Relaxed surfaces of LiScO2 (R-3m)

Miller indices refer to the conventional cell with roughly a = 3.1 Å, c = 14.9 Å. A slab's termination, or an adsorbate's site, needn't be the most stable one. Unless it was free, the lattice is the bulk crystal's, which may come from another functional.

A (0001) slab (6 Li, 12 O and 6 Sc atoms), relaxed in r2SCAN:
24
Lattice="3.0956 0 0 0 5.3617 0 0 0 29.5356" pbc="T T F"
Li 0 0.094 7.868
O 1.548 4.553 8.692
O 0 1.681 8.855
Sc 0 3.513 9.769
Sc 1.548 0.877 10.006
O 1.548 2.711 10.978
O 0 5.276 11.036
Li 1.548 4.396 12.272
Li 0 1.844 12.381
O 1.548 0.905 13.649
O 0 3.563 13.643
Sc 0 0 14.768
Sc 1.548 2.681 14.768
O 0 1.799 15.893
O 1.548 4.457 15.887
Li 0 3.518 17.155
Li 1.548 0.966 17.264
O 0 0.085 18.5
O 1.548 2.65 18.558
Sc 1.548 4.485 19.53
Sc 0 1.848 19.767
O 0 3.68 20.681
O 1.548 0.809 20.844
Li 0 5.267 21.667

A (0001) slab (3 Li, 6 O and 3 Sc atoms), relaxed in r2SCAN with the first 4 atoms held:
12
Lattice="3.0956 0 0 -1.5478 2.6809 0 0 0 28.2184" pbc="T T F"
O 0 1.787 12.329
Sc 1.548 0.894 13.451
O 0 0 14.573
Li 0 1.787 15.89
O 0 0 7.548
Sc 0 1.787 8.434
O 1.548 0.894 9.718
Li 0 0 10.803
O 1.548 0.894 17.424
Sc 0 0 18.457
O 0 1.787 19.689
Li 1.548 0.894 20.772

A (10-14) slab (7 Li, 14 O and 7 Sc atoms), relaxed in r2SCAN:
28
Lattice="3.0956 0 0 0 6.0479 0 0 0 27.9904" pbc="T T F"
O 0 2.928 7.501
Li 1.548 1.431 7.612
Sc 1.548 4.262 7.581
O 0 5.733 7.583
O 1.548 4.47 9.612
Sc 0 5.928 9.642
O 1.548 1.303 9.727
Li 0 2.897 9.684
O 0 0.007 11.768
Sc 1.548 1.435 11.836
Li 1.548 4.466 11.827
O 0 2.874 11.891
O 1.548 1.589 13.937
Li 0 0 13.995
Sc 0 3.024 13.995
O 1.548 4.459 14.054
O 0 3.174 16.099
Li 1.548 1.582 16.163
Sc 1.548 4.613 16.154
O 0 6.041 16.223
Sc 0 0.12 18.348
Li 0 3.151 18.306
O 1.548 4.745 18.263
O 1.548 1.578 18.379
O 0 0.315 20.408
Sc 1.548 1.786 20.409
Li 1.548 4.617 20.378
O 0 3.12 20.489

A (10-17) slab (14 Li, 28 O and 14 Sc atoms), relaxed in r2SCAN:
56
Lattice="6.1912 0 0 -1.5478 7.9328 0 0 0 26.4408" pbc="T T F"
Li 4.644 7.521 7.597
O -0.079 6.335 7.947
O 3.199 6.326 7.958
Sc 1.561 5.015 8.317
Sc 4.662 4.888 8.465
O 3.065 3.644 8.688
O 0.064 3.657 8.668
Li 4.456 2.226 9.242
Li 1.55 2.383 9.216
O 0.001 0.593 9.493
O 3.12 0.65 9.643
Sc 0.031 7.195 9.835
Sc 3.092 7.168 9.864
O 1.553 5.758 10.214
O 4.664 5.748 10.301
Li 0.061 4.269 10.777
Li 3.046 4.26 10.8
O 4.638 2.704 11.237
O 1.543 2.718 11.26
Sc -0.001 1.315 11.553
Sc 3.092 1.289 11.614
O -0.013 7.847 11.871
O 3.113 7.848 11.893
Li 4.686 6.352 12.315
Li 1.519 6.339 12.386
O 0.013 4.837 12.896
O 3.083 4.82 12.858
Sc 1.546 3.418 13.245
Sc 4.645 3.447 13.196
O -0.013 2.027 13.545
O 3.108 2.045 13.583
Li 1.505 0.513 14.126
Li 4.672 0.526 14.055
O 1.53 6.949 14.547
O 4.657 6.951 14.569
Sc 3.099 5.576 14.827
Sc 0.001 5.55 14.888
O 4.648 4.147 15.181
O 1.554 4.161 15.204
Li 3.145 2.605 15.641
Li -0.061 2.596 15.664
O 1.527 1.117 16.14
O 4.639 1.107 16.227
Sc 1.552 7.63 16.576
Sc 4.612 7.602 16.606
O 3.071 6.215 16.798
O -0.001 6.272 16.947
Li 4.641 4.482 17.224
Li 1.736 4.639 17.199
O -0.064 3.208 17.772
O 3.126 3.221 17.753
Sc 1.529 1.977 17.976
Sc 4.631 1.85 18.124
O 0.079 0.53 18.494
O 2.992 0.538 18.483
Li -0.001 7.277 18.843

A (1 0 -1 10) slab (8 Li, 16 O and 8 Sc atoms), relaxed in r2SCAN:
32
Lattice="3.0956 0 0 0 10.1811 0 0 0 25.0055" pbc="T T F"
O 0 1.5 7.472
Sc 1.548 0.297 8.06
Li 0 5.386 8.398
O 1.548 4.213 8.695
O 0 9.199 8.658
Sc 0 2.74 9.036
Li 1.548 8.104 9.421
O 1.548 1.453 9.76
O 0 6.355 10.054
Li 0 0.018 10.545
Sc 1.548 4.994 10.688
O 0 3.671 11.053
O 1.548 8.757 11.315
Li 1.548 2.253 11.614
Sc 0 7.429 11.86
O 0 0.939 12.536
O 1.548 6.12 12.469
Sc 1.548 9.811 13.145
Li 0 4.806 13.391
O 0 8.484 13.691
O 1.548 3.388 13.953
Sc 0 2.065 14.318
Li 1.548 7.041 14.461
O 1.548 0.704 14.952
O 0 5.606 15.246
Li 0 9.136 15.585
Sc 1.548 4.319 15.97
O 0 2.847 16.31
O 1.548 8.041 16.347
Li 1.548 1.673 16.607
Sc 0 6.762 16.946
O 1.548 5.559 17.534
